Relaxed structures from a DFT study of rutile TiO2; (110) film at +1% biaxial strain

They can include metastable forms, forms that only their symmetry keeps from distorting, and reference structures, such as a clean host or a free molecule. Many lattices were held, and may come from another functional. Learned potentials proposed many of the starting structures, and made any amorphous part.

A crystal, started in the rutile structure (TiO2), relaxed in PBEsol while clamped as a (110) film:
{"group": "Imma", "cell": {"a": 6.459, "b": 11.874, "c": 6.561}, "sites": [["O", "8f", 0.195, 0, 0], ["O", "8h", 0, 0.1246, 0.3051], ["O", "8h", 0, 0.1247, 0.6944], ["O", "8i", 0.195, 0.25, 0.9993], ["Ti", "4b", 0, 0, 0.5], ["Ti", "4e", 0, 0.25, 0.479], ["Ti", "8h", 0, 0.125, 0.9837]]}

A crystal, started in the rutile structure (TiO2), relaxed in r2SCAN+rVV10 while clamped as a (110) film:
{"group": "Imma", "cell": {"a": 6.451, "b": 11.921, "c": 6.547}, "sites": [["O", "8f", 0.1951, 0, 0], ["O", "8h", 0, 0.1246, 0.6947], ["O", "8h", 0, 0.1248, 0.3048], ["O", "8i", 0.1951, 0.25, 0.9992], ["Ti", "4b", 0, 0, 0.5], ["Ti", "4e", 0, 0.25, 0.4813], ["Ti", "8h", 0, 0.125, 0.9859]]}

A crystal, started in the rutile structure (TiO2), relaxed in LDA while clamped as a (110) film:
{"group": "Imma", "cell": {"a": 6.407, "b": 11.793, "c": 6.501}, "sites": [["O", "8f", 0.1953, 0, 0], ["O", "8h", 0, 0.1246, 0.3041], ["O", "8h", 0, 0.125, 0.6947], ["O", "8i", 0.1953, 0.25, 0.9997], ["Ti", "4b", 0, 0, 0.5], ["Ti", "4e", 0, 0.25, 0.4837], ["Ti", "8h", 0, 0.125, 0.988]]}
